Relaxed point defects in InAs (F-43m)

Each is one defect in a periodic cell, named by the atoms that it adds and removes. Nearby atoms may have rearranged, and its site needn't be the most stable one. Unless it was free, the lattice is the bulk crystal's, which may come from another functional.

One interstitial Fe atom (As27FeIn27, charge -2, atomic moments summing to 2 μB), loosely relaxed in r2SCAN+rVV10:
55
Lattice="9.1237 0 -9.1237 0 9.1237 -9.1237 9.1237 9.1237 0" pbc="T T T"
As 13.76 13.654 -16.856
As 10.698 10.64 -16.723
As 16.757 16.683 -16.748
In 15.196 18.129 -15.164
In 9.234 12.194 -15.147
In 14.421 12.854 -14.41
As 16.942 13.539 -13.896
As 10.653 7.568 -13.726
As 13.677 10.424 -13.671
As 7.617 10.615 -13.725
As 10.731 13.825 -13.688
As 13.621 16.613 -13.654
Fe 12.968 14.233 -12.74
In 15.46 15.035 -12.317
In 9.116 9.077 -12.198
In 6.102 12.139 -12.185
In 12.165 11.905 -12.117
As 10.648 4.54 -10.663
As 7.563 7.582 -10.712
As 4.589 10.603 -10.674
As 16.749 10.626 -10.692
As 7.667 13.669 -10.713
As 13.7 7.569 -10.649
As 10.554 10.587 -10.605
As 13.744 13.708 -10.584
As 10.663 16.75 -10.637
In 9.108 6.095 -9.181
In 3.083 12.147 -9.171
In 6.143 15.168 -9.203
In 9.134 0.025 -9.112
In 6.136 3.015 -9.118
In 3.099 6.096 -9.147
In 12.174 9.12 -9.147
In 6.217 9.212 -9.097
In 9.029 12.101 -9.058
As 4.641 7.609 -7.672
As 10.586 7.66 -7.665
As 10.718 13.639 -7.706
As 7.67 4.533 -7.6
As 13.736 10.583 -7.602
As 7.39 10.87 -7.461
In 12.169 6.079 -6.32
In 9.027 9.255 -6.235
In 9.248 15.154 -6.186
In 6.122 6.084 -6.117
In 3.079 9.034 -6.136
In 12.186 12.132 -6.119
As 4.59 4.544 -4.603
As 7.663 7.621 -4.632
As 10.667 10.587 -4.623
In 3.056 6.059 -3.068
In 9.147 6.131 -3.079
In 6.125 9.033 -3.057
In 12.188 9.115 -3.089
In 9.194 12.125 -3.096

One interstitial Fe atom (As27FeIn27, charge -1, atomic moments summing to 1.5 μB), loosely relaxed in r2SCAN+rVV10:
55
Lattice="9.1237 0 -9.1237 0 9.1237 -9.1237 9.1237 9.1237 0" pbc="T T T"
As 13.729 13.6 -16.796
As 10.655 10.712 -16.657
As 16.668 16.709 -16.675
In 6.067 9.152 -15.16
In 9.197 12.289 -15.109
As 13.732 10.604 -13.755
As 16.822 13.592 -13.756
As 10.652 7.585 -13.698
As 7.639 10.674 -13.692
As 13.724 16.623 -13.719
As 10.777 13.848 -13.588
In 15.333 15.147 -12.261
In 9.135 9.118 -12.175
In 6.066 12.136 -12.167
In 12.216 12.099 -12.229
In 12.129 18.092 -12.123
Fe 11.896 15.448 -11.79
As 13.654 13.762 -10.799
As 10.657 4.541 -10.652
As 7.62 7.574 -10.675
As 13.697 7.593 -10.655
As 4.541 10.569 -10.703
As 10.67 10.636 -10.676
As 16.647 10.724 -10.643
As 7.584 13.638 -10.639
As 10.386 16.874 -10.466
In 6.076 9.091 -9.168
In 3.054 12.106 -9.173
In 6.013 3.171 -9.135
In 9.139 6.081 -9.134
In 12.181 9.129 -9.144
In 9.145 12.139 -9.146
In 12.058 15.279 -9.12
In 8.945 0.191 -8.938
As 7.644 10.571 -7.652
As 7.623 4.576 -7.585
As 4.555 7.578 -7.631
As 10.671 7.596 -7.631
As 13.696 10.66 -7.619
As 10.663 13.647 -7.617
In 12.241 6.049 -6.2
In 6.082 6.098 -6.081
In 3.048 9.097 -6.106
In 9.165 9.102 -6.079
In 6.139 12.113 -6.144
In 12.165 12.141 -6.067
In 9.16 15.19 -6.114
As 4.57 4.551 -4.57
As 7.612 7.601 -4.564
As 10.702 10.571 -4.538
In 3.053 6.071 -3.049
In 6.09 9.12 -3.049
In 9.174 12.109 -3.043
In 9.058 6.13 -2.941
In 6.086 6.065 -0.02

One interstitial Fe atom (As27FeIn27, charge +1, atomic moments summing to 2.9 μB), relaxed in r2SCAN+rVV10:
55
Lattice="9.1237 0 -9.1237 0 9.1237 -9.1237 9.1237 9.1237 0" pbc="T T T"
In 15.212 15.218 -18.24
As 10.669 10.669 -16.701
As 13.703 13.659 -16.748
As 16.727 16.743 -16.727
As 10.644 7.586 -13.688
As 13.705 10.604 -13.708
As 7.635 10.673 -13.665
As 16.75 13.656 -13.71
As 13.717 16.711 -13.717
As 10.725 13.738 -13.602
In 6.172 6.088 -12.204
In 9.124 9.102 -12.174
In 12.17 12.027 -12.162
Fe 12.176 15.259 -12.153
As 16.697 10.672 -10.663
As 13.621 13.724 -10.722
As 10.646 4.554 -10.648
As 7.609 7.601 -10.634
As 13.685 7.587 -10.646
As 4.562 10.623 -10.646
As 10.625 10.604 -10.625
As 7.579 13.658 -10.626
As 10.608 16.713 -10.615
In 9.093 0.094 -9.088
In 6.074 3.085 -9.123
In 9.129 6.072 -9.129
In 6.084 9.12 -9.123
In 12.176 9.103 -9.121
In 9.122 12.157 -9.123
In 3.004 6.092 -9.047
As 7.606 4.576 -7.597
As 4.573 7.598 -7.6
As 10.631 7.602 -7.61
As 7.602 10.635 -7.606
As 13.666 10.665 -7.625
As 10.628 13.656 -7.588
In 12.203 6.095 -6.167
In 6.121 0.09 -6.109
In 3.039 3.032 -6.067
In 9.148 3.089 -6.067
In 6.071 6.069 -6.073
In 3.034 9.1 -6.085
In 9.12 9.121 -6.084
In 6.084 12.156 -6.086
In 9.121 15.215 -6.093
As 4.554 4.552 -4.558
As 7.593 7.601 -4.575
As 10.64 10.622 -4.563
In 3.038 0.009 -3.041
In 0.015 3.034 -3.041
In 6.067 3.034 -3.041
In 3.04 6.076 -3.04
In 9.035 6.092 -3.007
In 6.085 9.105 -3.03
In 3.044 3.035 -0.018

One interstitial Fe atom (As27FeIn27, charge +3, atomic moments summing to 4.3 μB), relaxed in r2SCAN+rVV10:
55
Lattice="9.1237 0 -9.1237 0 9.1237 -9.1237 9.1237 9.1237 0" pbc="T T T"
As 10.689 10.644 -16.717
As 13.708 13.659 -16.747
As 16.727 16.685 -16.728
In 12.157 9.097 -15.184
As 10.649 7.584 -13.678
As 13.711 10.615 -13.714
As 16.745 13.657 -13.71
As 7.613 10.644 -13.639
As 10.706 13.732 -13.626
As 13.643 16.672 -13.643
In 6.234 6.093 -12.168
In 9.144 9.097 -12.169
In 12.168 12.008 -12.164
Fe 12.166 15.209 -12.165
As 10.647 4.557 -10.651
As 13.677 7.585 -10.653
As 16.718 10.641 -10.691
As 13.627 13.729 -10.709
As 10.686 16.671 -10.69
As 7.623 7.628 -10.609
As 10.62 10.615 -10.62
As 4.589 10.657 -10.614
As 7.585 13.658 -10.623
In 9.07 0.074 -9.064
In 6.134 3.005 -9.075
In 12.162 3.059 -9.142
In 9.145 6.073 -9.143
In 15.191 6.088 -9.142
In 6.099 9.141 -9.105
In 12.174 9.099 -9.144
In 9.124 12.164 -9.122
In 3.043 6.093 -8.977
As 7.603 4.603 -7.6
As 4.595 7.628 -7.581
As 10.612 7.627 -7.626
As 13.644 10.641 -7.612
As 7.606 10.66 -7.603
As 10.625 13.658 -7.587
In 12.172 6.095 -6.232
In 6.143 0.072 -6.136
In 9.081 3.008 -6.126
In 3.045 3.057 -6.064
In 0.019 6.085 -6.067
In 6.057 6.07 -6.058
In 9.111 9.138 -6.096
In 6.085 12.163 -6.086
As 4.552 4.557 -4.553
As 7.581 7.625 -4.597
As 10.618 10.655 -4.59
In 3.043 0.145 -3.039
In 0.02 3.057 -3.04
In 6.064 3.057 -3.042
In 3.038 6.075 -3.039
In 8.977 6.094 -3.039
In 6.063 9.097 -3.035
